Relaxed point defects in Hg2TlI (Cmcm)

Each is one defect in a periodic cell, named by the atoms that it adds and removes. Nearby atoms may have rearranged, and its site needn't be the most stable one. Unless it was free, the lattice is the bulk crystal's, which may come from another functional.

One interstitial H atom (HHg24I12Tl12, charge +1), relaxed in r2SCAN:
49
Lattice="0 0 9.82 -7.3623 -11.5528 0 7.3623 -11.5528 0" pbc="T T T"
Hg 4.21 -13.212 1.131
Hg 6.307 -11.513 1.135
Hg 2.336 -10.312 1.139
H 0.234 -22.008 1.155
Tl -2.381 -19.323 1.229
I -2.343 -15.975 1.248
I 2.64 -15.72 1.224
Hg -0.125 -12.766 1.177
Tl -4.827 -7.774 1.247
I 0.043 -4.128 1.244
Hg -4.737 -12.655 1.321
Hg -2.329 -10.286 1.262
Tl 0.046 -7.471 1.251
I 0.102 -18.859 3.649
Tl -4.771 -15.393 3.641
Hg -0.048 -10.241 3.648
Tl 0.05 -15.527 3.706
Hg 2.257 -12.641 3.652
Hg 4.758 -10.378 3.69
Hg -4.729 -10.306 3.724
I 2.529 -7.193 3.679
I -2.407 -7.058 3.702
Hg -2.303 -12.746 3.764
Tl -2.242 -3.759 3.865
Hg 0.191 -0.977 3.897
Hg 2.431 -10.324 6.047
Tl -2.365 -19.225 6.11
I -2.354 -15.902 6.139
I 2.513 -15.809 6.143
Hg -4.72 -12.739 6.112
Hg -0.011 -12.707 6.147
Hg 4.972 -12.63 6.148
Tl 0.084 -7.65 6.138
I 0.188 -4.302 6.12
Hg -2.405 -10.276 6.213
Tl -4.816 -7.614 6.151
Hg 0.139 -21.827 6.296
Hg 2.367 -12.657 8.433
Tl -2.249 -3.872 8.398
Hg 0.241 -1.229 8.396
Hg 4.78 -10.282 8.458
I 0.078 -18.788 8.648
Tl 0.031 -15.454 8.578
Hg -2.419 -12.74 8.561
Hg -0.034 -10.293 8.597
I 2.526 -7.212 8.599
I -2.392 -7.135 8.607
Tl -4.744 -15.444 8.672
Hg -4.772 -10.358 8.698

One interstitial H atom (HHg24I12Tl12, charge -1), loosely relaxed in r2SCAN:
49
Lattice="0 0 9.82 -7.3623 -11.5528 0 7.3623 -11.5528 0" pbc="T T T"
Hg -0.345 -22.04 0.913
Hg 0.114 -12.9 1.142
I 2.465 -16.006 1.208
I -2.445 -15.935 1.176
Hg -4.869 -11.487 1.215
Hg 2.445 -10.391 1.248
Tl -4.924 -7.929 1.217
Tl 0.047 -7.732 1.22
I -0.018 -4.369 1.166
Hg 4.815 -12.891 1.272
Tl 4.827 -7.747 1.257
Hg -2.078 -10.511 1.6
H -4.91 -13.215 1.772
Tl -4.902 -15.037 3.35
Tl -0.009 -15.538 3.613
Hg 2.427 -12.869 3.641
Hg -0.14 -1.158 3.603
I -0.015 -18.911 3.658
Hg 4.844 -10.423 3.67
I -2.452 -7.353 3.657
I 2.436 -7.193 3.669
Tl -2.445 -3.995 3.662
Hg 0.186 -10.489 3.824
Hg -2.216 -12.823 3.996
Hg -4.832 -10.438 4.045
Hg -4.897 -12.923 6.017
Hg -0.152 -21.977 6.075
I -2.427 -15.962 6.135
I 2.436 -15.98 6.095
Hg 4.765 -12.915 6.063
Hg 2.472 -10.396 6.128
Tl 0.035 -7.724 6.106
Tl 4.87 -7.736 6.108
I -0.025 -4.401 6.109
Tl -4.91 -7.734 6.161
Hg 0.191 -12.897 6.307
Hg -2.286 -10.408 6.259
Hg -5.01 -10.626 8.206
Hg -0.152 -1.293 8.373
Tl -4.905 -15.341 8.546
Hg 4.745 -10.428 8.462
I -0.008 -18.926 8.599
Tl -0.016 -15.553 8.55
Hg 0.092 -10.4 8.619
I -2.472 -7.379 8.604
I 2.447 -7.181 8.574
Tl -2.457 -3.99 8.57
Hg 2.536 -12.868 8.652
Hg -2.395 -12.73 8.691

One interstitial H atom (HHg24I12Tl12, atomic moments summing to 0.5 μB), loosely relaxed in r2SCAN:
49
Lattice="0 0 9.82 -7.3623 -11.5528 0 7.3623 -11.5528 0" pbc="T T T"
Hg -0.263 -22.076 0.979
Hg -4.759 -11.707 0.967
I 2.452 -16.077 1.196
I -2.475 -15.914 1.205
Hg 0.201 -12.88 1.243
Hg 4.775 -12.882 1.195
Tl -4.935 -7.868 1.211
Tl 0.008 -7.686 1.189
Tl 4.863 -7.704 1.227
I -0.019 -4.357 1.17
Hg 2.475 -10.355 1.263
Hg -2.102 -10.521 1.632
H -5.012 -13.207 1.849
I -0.016 -18.904 3.643
Tl -0.02 -15.547 3.62
Tl -4.928 -15.364 3.56
Tl -2.447 -3.978 3.637
Hg -0.135 -1.156 3.601
Hg 2.445 -12.832 3.685
Hg 4.827 -10.396 3.652
I -2.469 -7.332 3.659
I 2.437 -7.216 3.671
Hg 0.19 -10.419 3.811
Hg -4.885 -10.456 3.891
Hg -2.247 -12.809 4.016
Hg -4.91 -12.935 6.014
Hg -0.113 -21.968 6.089
Tl 2.437 -19.257 6.103
I -2.45 -15.954 6.128
I 2.435 -15.989 6.104
Hg 4.769 -12.843 6.05
Hg 2.465 -10.359 6.139
Tl -0.009 -7.707 6.102
Tl 4.883 -7.721 6.112
I -0.018 -4.408 6.093
Hg 0.152 -12.856 6.295
Hg -2.305 -10.413 6.299
Hg -4.965 -10.598 8.154
Hg -0.195 -1.28 8.372
Hg 4.738 -10.392 8.507
I 0.002 -18.91 8.574
Tl -0.016 -15.577 8.571
Tl -4.906 -15.376 8.589
Hg 2.511 -12.872 8.596
I -2.514 -7.375 8.595
I 2.436 -7.175 8.559
Tl -2.48 -4.025 8.574
Hg 0.189 -10.36 8.657
Hg -2.25 -12.704 8.756

Au in place of one Hg atom (AuHg23I12Tl12, charge -1), relaxed in r2SCAN:
48
Lattice="0 0 9.82 -7.3623 -11.5528 0 7.3623 -11.5528 0" pbc="T T T"
I -2.396 -15.782 1.143
Hg -2.595 -10.5 1.136
Hg -0.04 -21.866 1.157
I 2.422 -15.854 1.173
Hg -4.974 -12.768 1.247
Hg 2.561 -10.34 1.222
Tl -4.896 -7.725 1.19
Tl 4.834 -7.647 1.203
I 0.005 -4.441 1.207
Hg 4.928 -12.79 1.252
Tl -0.039 -7.952 1.29
Au -0.023 -11.263 2.206
I -0.002 -18.685 3.628
Tl 4.852 -15.379 3.589
Tl -4.839 -15.346 3.59
Tl 0.007 -15.305 3.641
Hg 2.316 -12.608 3.569
Hg -4.926 -10.284 3.559
Hg 4.941 -10.242 3.591
I -2.458 -7.237 3.643
Hg -0.026 -1.196 3.587
Hg -2.296 -12.698 3.668
I 2.414 -7.2 3.655
Hg 0.166 -10.2 4.742
Hg 4.761 -12.65 5.786
Hg -4.914 -12.71 5.852
Hg -2.623 -10.265 6.031
Hg 0.002 -22.045 6.082
Tl 2.401 -19.294 6.061
I -2.484 -15.917 6.099
I 2.524 -15.93 6.081
Tl 4.908 -7.703 6.054
I -0.011 -4.094 6.074
Tl -0.027 -7.384 6.212
Hg 0.105 -12.868 6.301
Hg 2.664 -10.293 6.404
Hg -2.7 -12.758 8.145
I -0.014 -18.923 8.546
Tl 0.041 -15.634 8.484
Hg 2.84 -12.84 8.539
Hg -4.878 -10.485 8.636
I -2.475 -7.32 8.583
I 2.43 -7.199 8.584
Tl -2.379 -3.924 8.595
Tl 2.399 -3.794 8.629
Hg -0.074 -1.076 8.554
Hg 4.901 -10.344 8.655
Hg -0.018 -12.524 9.568

Au in place of one Hg atom (AuHg23I12Tl12, atomic moments summing to 0.5 μB), loosely relaxed in r2SCAN:
48
Lattice="0 0 9.82 -7.3623 -11.5528 0 7.3623 -11.5528 0" pbc="T T T"
Hg -0.291 -22.244 0.396
Au -4.956 -10.521 0.98
Tl 2.389 -19.123 1.139
Hg -0.146 -12.845 1.149
I -2.449 -16.119 1.173
I 2.425 -15.811 1.182
Tl 4.851 -7.875 1.203
Tl -0.052 -7.581 1.197
I -0.02 -4.222 1.159
Hg 4.753 -12.624 1.333
Hg 2.238 -10.365 1.314
Hg -4.448 -13.204 1.414
Hg -2.172 -10.274 1.367
Hg -0.017 -1.003 3.523
I -0.044 -18.933 3.63
Tl -0.019 -15.566 3.64
Tl 4.908 -15.375 3.632
I -2.529 -7.178 3.632
Hg 2.295 -12.81 3.658
Hg 0.006 -10.332 3.725
I 2.409 -7.285 3.673
Tl 2.388 -3.995 3.691
Hg -2.215 -12.867 3.751
Hg -4.883 -10.402 3.812
Hg 4.77 -10.408 3.801
Hg -4.759 -12.874 5.925
Hg -2.372 -10.335 5.97
Tl 2.395 -19.177 6.077
I -2.46 -15.994 6.082
I 2.417 -15.864 6.113
Hg 4.838 -12.807 6.06
Hg 2.285 -10.381 6.149
Tl 4.864 -7.776 6.13
Tl -0.086 -7.666 6.131
I -0.05 -4.298 6.107
Hg -0.053 -22.139 6.224
Hg -0.008 -12.778 6.236
Hg -4.78 -10.436 8.021
Hg 4.659 -10.471 8.364
I -0.049 -18.841 8.541
Tl -0.054 -15.462 8.548
Hg -2.499 -12.763 8.531
Tl 2.447 -3.925 8.494
Tl 4.848 -15.345 8.571
Hg -0.155 -10.364 8.583
I 2.403 -7.254 8.58
I -2.509 -7.176 8.552
Hg 2.324 -12.669 8.716

Au in place of one Hg atom (AuHg23I12Tl12, charge +3), relaxed in r2SCAN:
48
Lattice="0 0 9.82 -7.3623 -11.5528 0 7.3623 -11.5528 0" pbc="T T T"
Hg -2.028 -10.063 1.048
Hg 0.096 -22.682 1.138
Tl -2.321 -19.119 1.227
I -2.265 -15.776 1.176
I 2.614 -15.77 1.178
Tl 0.193 -7.2 1.234
I 0.18 -3.906 1.186
Tl -4.776 -7.501 1.28
Hg 2.556 -10.384 1.36
Au -4.658 -10.505 1.634
Hg -0.21 -12.123 2.366
Hg 4.609 -12.968 2.667
Hg -3.243 -12.459 3.211
I 0.184 -18.576 3.64
Tl -4.692 -15.684 3.581
Tl 0.188 -15.296 3.601
Hg 5.222 -10.035 3.589
I -2.286 -7.663 3.73
I 2.514 -7.452 3.706
Tl -2.292 -4.402 3.756
Hg 0.019 -1.405 3.93
Hg 2.258 -12.348 4.197
Hg -5.554 -10.092 4.165
Hg -0.84 -11.206 5.102
Hg -4.903 -13.077 5.789
Tl -2.359 -19.103 6.022
I -2.19 -15.851 6.043
Tl 2.566 -18.683 6.144
I 0.197 -4.504 6.093
Hg -0.16 -21.911 6.157
I 2.63 -15.376 6.154
Tl 0.139 -7.76 6.164
Hg -3.212 -10.126 6.314
Hg 1.717 -10.993 6.723
Hg 4.573 -10.886 7.169
Hg -2.672 -12.957 7.831
Hg 0.298 -1.316 8.002
Tl 0.165 -16.15 8.53
Tl -2.204 -3.957 8.509
I 0.189 -19.482 8.583
Tl -4.708 -15.612 8.58
I 2.671 -7.362 8.569
I -2.37 -7.232 8.601
Hg -4.727 -10.562 8.728
Hg 2.533 -13.052 8.944
Hg 0.169 -9.97 8.97
Hg -0.318 -13.019 9.463
Hg 5.169 -12.2 9.739

Au in place of one Hg atom (AuHg23I12Tl12, charge +1), loosely relaxed in r2SCAN:
48
Lattice="0 0 9.82 -7.3623 -11.5528 0 7.3623 -11.5528 0" pbc="T T T"
Hg 2.254 -10.883 0.612
Tl 2.497 -18.688 1.125
Hg -2.366 -10.314 1.101
I -2.41 -16.044 1.169
I 2.571 -15.389 1.178
Hg -4.936 -12.997 1.184
Tl 4.923 -7.802 1.186
I -0.021 -4.548 1.177
Tl 0.032 -7.957 1.305
Hg -0.102 -12.808 1.509
Hg 4.693 -11.851 1.657
Au -0.532 -1.946 1.786
Hg -5.216 -10.083 2.578
Hg -2.566 -12.844 3.532
Tl -0.007 -15.578 3.649
Tl -4.81 -15.513 3.598
I 2.44 -7.274 3.586
I -2.469 -7.188 3.636
I 0.004 -18.848 3.671
Tl 4.882 -15.347 3.77
Hg -0.261 -10.322 3.784
Hg 2.559 -12.708 4.03
Hg 4.969 -10.138 4.147
Hg 0.36 -0.742 4.118
Hg -4.62 -11.322 5.496
Hg -0.055 -12.916 5.945
Hg 2.323 -10.094 6.04
I 2.434 -16.004 6.11
I -2.493 -15.767 6.12
Tl -4.88 -7.715 6.106
Tl -0.01 -7.562 6.052
I 0.137 -4.26 6.063
Tl -2.518 -19.004 6.212
Hg 5.333 -12.797 6.221
Hg -0.032 -21.599 6.511
Hg -2.148 -10.538 6.707
Hg 2.597 -12.827 7.935
Hg 4.83 -10.246 8.444
Tl -2.403 -3.924 8.448
Hg 0.098 -10.414 8.533
I -0.017 -18.625 8.601
Tl 0.014 -15.314 8.595
I -2.407 -7.23 8.555
I 2.403 -7.193 8.635
Tl 2.456 -3.889 8.572
Hg -2.478 -12.918 8.837
Hg -0.105 -1.001 8.829
Hg -4.968 -10.416 8.861

Te in place of one I atom (Hg24I11TeTl12, charge -1), relaxed in r2SCAN:
48
Lattice="0 0 9.82 -7.3623 -11.5528 0 7.3623 -11.5528 0" pbc="T T T"
Hg -0.002 -21.935 1.222
I -2.445 -15.912 1.226
I 2.452 -15.922 1.223
Hg 0.005 -12.752 1.222
Hg -4.898 -12.712 1.22
Hg 4.901 -12.723 1.225
Hg -2.433 -10.365 1.242
Hg 2.441 -10.372 1.207
Tl -4.887 -7.721 1.218
Tl 4.876 -7.709 1.225
Tl -0.017 -7.348 1.224
Te 0.004 -4.172 1.226
Hg -0.028 -10.34 3.614
Tl -2.34 -3.886 3.555
Tl 2.332 -3.89 3.551
I 0 -18.787 3.651
Tl 0.01 -15.414 3.699
Hg -2.497 -12.768 3.693
Hg 2.474 -12.729 3.692
Hg -4.925 -10.37 3.708
Hg 4.907 -10.39 3.714
I 2.474 -7.252 3.71
I -2.488 -7.24 3.716
Hg -0.025 -1.189 3.661
Hg -0.005 -21.992 6.129
Tl -2.447 -19.231 6.131
Tl 2.434 -19.239 6.135
I -2.418 -15.908 6.135
I 2.422 -15.909 6.135
Hg -4.914 -12.819 6.119
Hg 4.911 -12.823 6.14
Hg 0.005 -12.704 6.14
Hg -2.447 -10.398 6.13
Tl -0.005 -7.715 6.141
I 0.006 -4.38 6.137
Hg 2.453 -10.392 6.15
Hg -4.907 -10.388 8.55
I -2.491 -7.246 8.544
I 0 -18.779 8.613
Tl 0.003 -15.409 8.571
Hg 2.497 -12.772 8.576
Hg -2.469 -12.728 8.582
Hg 4.921 -10.374 8.559
I 2.479 -7.243 8.556
Hg 0.018 -1.186 8.6
Hg 0.032 -10.336 8.662
Tl -2.316 -3.894 8.715
Tl 2.35 -3.882 8.71

Te in place of one I atom (Hg24I11TeTl12, charge +1), relaxed in r2SCAN:
48
Lattice="0 0 9.82 -7.3623 -11.5528 0 7.3623 -11.5528 0" pbc="T T T"
Hg 1.612 -10.709 0.428
Hg -2.618 -10.307 1.127
Hg 0.143 -21.816 1.161
Tl 2.406 -19.203 1.17
I 2.286 -15.852 1.239
Tl -0.08 -7.875 1.187
Tl 4.875 -7.799 1.186
I -2.743 -16.011 1.306
Hg -4.687 -12.807 1.304
Hg -0.235 -12.935 1.525
Te -1.213 -2.431 1.489
Hg 4.241 -11.186 1.666
I -2.427 -7.173 3.547
Hg -0.307 -10.41 3.629
I -0.046 -18.796 3.671
Tl -0.237 -15.48 3.693
Hg -2.682 -12.856 3.664
Hg -4.999 -10.544 3.723
I 2.372 -7.473 3.655
Hg 0.154 -1.409 3.719
Hg 2.201 -12.523 3.764
Tl 2.315 -4.103 3.836
Tl 4.477 -15.461 3.866
Hg 5.81 -10.362 4.012
Hg -0.41 -12.797 5.925
Hg 4.576 -12.704 5.923
Hg -2.776 -10.166 5.946
Tl 2.543 -18.903 6.113
Tl -0.025 -7.878 6.089
Hg 0.505 -21.417 6.22
I -2.683 -16.179 6.201
Tl 4.747 -7.938 6.154
I -0.144 -4.58 6.166
I 2.099 -15.569 6.313
Hg -4.181 -13.014 6.39
Hg 0.191 -1.357 6.484
Hg 2.147 -11.334 7.171
Hg -0.674 -10.382 8.22
I -0.12 -18.827 8.535
Hg 5.137 -10.684 8.532
Hg -4.828 -10.337 8.501
Tl 4.662 -15.204 8.565
I 2.379 -7.519 8.585
Tl 2.336 -4.167 8.564
I -2.457 -7.008 8.654
Tl -0.237 -15.539 8.787
Hg -2.344 -12.979 8.886
Hg 0.353 -1.311 9.222

Te in place of one I atom (Hg24I11TeTl12, atomic moments summing to 0.6 μB), relaxed in r2SCAN:
48
Lattice="0 0 9.82 -7.3623 -11.5528 0 7.3623 -11.5528 0" pbc="T T T"
Hg -0.004 -21.885 1.157
I -2.456 -16.011 1.224
I 2.486 -16.034 1.217
Hg 0.006 -12.957 1.221
Hg 4.41 -12.567 1.246
Hg -4.433 -12.508 1.217
Hg 1.997 -10.156 1.167
Tl -4.828 -7.808 1.186
Tl -0.004 -6.68 1.226
Te 0.023 -3.431 1.212
Hg -1.988 -10.158 1.309
Tl 4.834 -7.789 1.279
Hg -0.311 -0.947 3.217
Tl -4.891 -15.169 3.61
Hg 2.133 -12.871 3.619
Hg 4.456 -10.325 3.635
I 0 -19.027 3.694
Tl -0.022 -15.664 3.672
Tl 4.883 -15.406 3.672
Hg -2.229 -12.693 3.663
I -2.433 -7.207 3.662
I 2.419 -7.013 3.693
Hg -4.813 -10.517 3.785
Hg 0.116 -10.239 3.827
Hg 4.359 -12.74 5.905
I -2.39 -15.984 6.108
I 2.416 -15.989 6.141
Hg -2.315 -10.277 6.081
Tl -4.858 -7.775 6.132
Tl 4.85 -7.754 6.139
Tl 0.006 -7.578 6.137
I 0.017 -4.234 6.12
Hg 0.025 -0.833 6.081
Hg 0.015 -12.842 6.161
Hg 2.337 -10.274 6.253
Hg -4.333 -12.748 6.362
Hg 4.803 -10.523 8.509
Hg -0.093 -10.235 8.489
I -0.008 -19.005 8.578
Tl 0.046 -15.653 8.583
Tl -4.85 -15.396 8.586
Tl 4.914 -15.216 8.623
Hg 2.258 -12.718 8.626
Hg -4.567 -10.349 8.615
I 2.439 -7.192 8.623
I -2.429 -7.041 8.571
Hg -2.15 -12.85 8.679
Hg 0.221 -1.026 8.962

One interstitial H atom (HHg24I12Tl12, charge +1), relaxed in r2SCAN+rVV10:
49
Lattice="0 0 9.6386 -7.2305 -11.2623 0 7.2305 -11.2623 0" pbc="T T T"
Tl 0.168 -8.005 0.986
Tl 2.396 -18.743 1.121
Hg -2.533 -10.179 1.07
Hg 0.071 -21.341 1.227
Tl -2.345 -18.795 1.205
I -2.391 -15.491 1.162
I 2.467 -15.425 1.232
Hg -4.87 -12.504 1.184
Hg 4.994 -12.44 1.161
Hg 0.004 -12.306 1.166
Hg 2.64 -10.198 1.285
I -0.121 -4.442 1.31
H -1.174 -5.656 2.381
I -2.233 -6.859 3.439
Hg -2.469 -12.43 3.499
Hg -4.77 -10.022 3.547
I 2.41 -7.099 3.545
I 0.027 -18.268 3.599
Tl -0.005 -14.97 3.558
Hg 2.319 -12.32 3.632
Hg -0.093 -10.116 3.617
Hg 0.136 -1.126 3.634
Tl -4.755 -15.047 3.652
Hg 4.928 -10.196 3.664
Tl 4.707 -14.588 3.788
Hg -0.064 -12.464 5.913
Hg -2.473 -10.09 5.917
Hg 0.078 -21.363 6.02
I -2.398 -15.514 6.038
I 2.41 -15.482 6.01
Hg -4.821 -12.432 5.965
Hg 2.455 -10.151 6.029
Tl 0.08 -7.564 6.021
Tl 4.856 -7.582 5.962
Tl -4.826 -7.517 6.023
I 0.003 -4.248 5.988
Hg 4.912 -12.323 6.199
Hg -0.065 -10.282 8.232
Hg -2.532 -12.415 8.321
I 0.044 -18.209 8.38
Tl -4.781 -15.043 8.387
Tl 4.781 -15.02 8.377
Hg -4.886 -10.081 8.398
I -2.358 -7.072 8.419
I 2.444 -7.076 8.411
Tl 0.021 -14.861 8.461
Hg 2.476 -12.335 8.493
Hg 4.956 -10.039 8.486
Hg 0.083 -1.226 8.451

One interstitial H atom (HHg24I12Tl12, charge -1), relaxed in r2SCAN+rVV10:
49
Lattice="0 0 9.6386 -7.2305 -11.2623 0 7.2305 -11.2623 0" pbc="T T T"
Hg -2.519 -10.092 1.089
I -2.417 -15.539 1.208
I 2.398 -15.527 1.213
Hg -0.064 -12.419 1.236
Hg 4.921 -12.438 1.207
Hg 2.377 -10.214 1.186
Tl -0.015 -7.655 1.221
Tl -4.831 -7.603 1.223
Tl 4.812 -7.61 1.23
I 0.025 -4.304 1.201
Hg 0.108 -21.344 1.33
Hg -4.757 -12.431 1.417
Hg -2.418 -12.453 3.518
I -0.014 -18.289 3.625
Tl 4.835 -14.953 3.612
Tl 0.007 -14.925 3.615
Hg 4.752 -10.151 3.584
Hg -0.021 -10.083 3.6
I 2.421 -7.064 3.63
I -2.425 -7.027 3.623
Tl 2.396 -3.757 3.647
Hg 0.015 -1.214 3.617
Hg 2.431 -12.446 3.685
Hg -4.73 -10.148 3.753
Hg -0.086 -21.388 5.923
I -2.38 -15.537 6.024
I 2.414 -15.517 6.022
Hg -4.847 -12.5 6.048
Hg -0.029 -12.397 5.958
Hg 4.873 -12.408 6.026
Hg -2.361 -10.146 6.01
Hg 2.434 -10.105 6.02
Tl -4.855 -7.596 6.021
Tl -0.005 -7.643 6.015
I -0.03 -4.31 6.044
Tl 4.829 -7.613 6.069
Hg -5.018 -10.1 8.319
Hg -0.249 -1.264 8.3
Tl -4.795 -15.028 8.429
Tl 0.004 -14.859 8.432
Hg -2.499 -12.401 8.415
Hg 2.533 -12.429 8.398
I -2.407 -7.109 8.424
I 0.001 -18.215 8.455
Tl 4.781 -15.053 8.468
Hg 0.049 -10.219 8.453
I 2.374 -7.095 8.465
Hg 4.945 -10.046 8.56
H -5.931 -12.641 9.499

One interstitial H atom (HHg48I24Tl24, atomic moments summing to 0.5 μB), relaxed in r2SCAN+rVV10:
97
Lattice="14.461 0 0 7.2305 -11.2623 -9.6386 7.2305 11.2623 -9.6386" pbc="T T T"
Hg 21.702 -1.176 -18.144
Hg 26.589 -1.174 -18.11
Hg 19.307 1.228 -18.104
Hg 24.108 1.174 -18.114
Hg 14.492 1.251 -18.072
Hg 17.004 -1.138 -17.962
Tl 12.05 -3.72 -15.757
Tl 21.648 -3.696 -15.754
Hg 19.221 -1.156 -15.809
Tl 16.827 -3.788 -15.718
Hg 14.5 -1.172 -15.73
Hg 24.094 -1.161 -15.74
Hg 12.04 1.168 -15.709
Hg 16.878 1.222 -15.65
Hg 21.668 1.166 -15.699
Hg 21.625 -1.156 -13.359
I 14.444 -4.266 -13.317
I 19.267 -4.229 -13.323
I 24.086 -4.202 -13.341
Hg 12.095 -1.172 -13.345
Hg 16.915 -1.187 -13.331
Hg 24.103 1.137 -13.317
Hg 14.47 1.155 -13.309
Hg 19.273 1.165 -13.278
Tl 12.071 3.693 -13.243
Tl 16.86 3.706 -13.23
Tl 21.676 3.662 -13.248
Tl 12.034 -3.683 -10.937
Tl 16.845 -3.706 -10.922
Tl 21.67 -3.655 -10.926
Hg 14.47 -1.163 -10.906
Hg 19.251 -1.153 -10.874
Hg 9.641 -1.134 -10.923
Hg 21.678 1.141 -10.862
Hg 12.046 1.153 -10.885
Hg 16.839 1.168 -10.868
Tl 9.63 7.458 -10.945
Tl 19.24 7.459 -10.887
Tl 14.445 7.56 -10.915
I 12.051 -6.981 -10.825
I 16.859 -7.009 -10.822
I 21.693 -6.954 -10.817
I 9.635 4.158 -10.847
I 14.455 4.243 -10.817
I 19.267 4.171 -10.821
H 8.528 9.904 -9.723
I 9.632 -4.208 -8.505
I 14.451 -4.223 -8.506
I 19.275 -4.205 -8.492
Hg 12.07 -1.164 -8.466
Hg 16.87 -1.169 -8.454
Hg 14.451 1.148 -8.455
I 7.225 6.956 -8.503
I 12.021 6.998 -8.505
I 16.856 7.005 -8.482
Tl 9.655 -7.504 -8.392
Tl 14.469 -7.535 -8.401
Tl 19.284 -7.509 -8.406
Hg 7.271 -1.144 -8.45
Hg 9.675 1.129 -8.405
Hg 19.26 1.13 -8.426
Tl 7.228 3.642 -8.401
Tl 12.055 3.68 -8.409
Tl 16.86 3.687 -8.388
Tl 7.232 -3.662 -6.101
Tl 12.034 -3.697 -6.1
Tl 16.848 -3.712 -6.091
I 7.23 -6.975 -6.009
I 12.046 -6.997 -6.004
I 16.871 -7.02 -6.01
Hg 4.79 -1.158 -6
Hg 14.456 -1.164 -6.02
Hg 9.686 -1.14 -5.957
Hg 7.201 1.138 -5.984
Hg 12.092 1.182 -5.976
Hg 16.816 1.168 -5.997
I 4.82 4.229 -6
I 9.625 4.186 -5.996
I 14.445 4.253 -6.004
I 14.434 -4.291 -3.678
I 4.838 -4.239 -3.694
I 9.635 -4.242 -3.674
Hg 12.158 -1.217 -3.596
Hg 16.834 -1.198 -3.591
Hg 7.267 -1.147 -3.588
Hg 4.772 1.148 -3.589
Hg 9.689 1.16 -3.559
Hg 14.505 1.214 -3.561
Tl 7.227 3.686 -3.573
Tl 12.062 3.727 -3.567
Tl 16.878 3.769 -3.59
Hg 14.296 -1.242 -1.332
Hg 4.756 -1.175 -1.215
Hg 9.698 -1.181 -1.206
Hg 7.197 1.165 -1.2
Hg 12.078 1.213 -1.173
Hg 2.411 1.271 -1.187
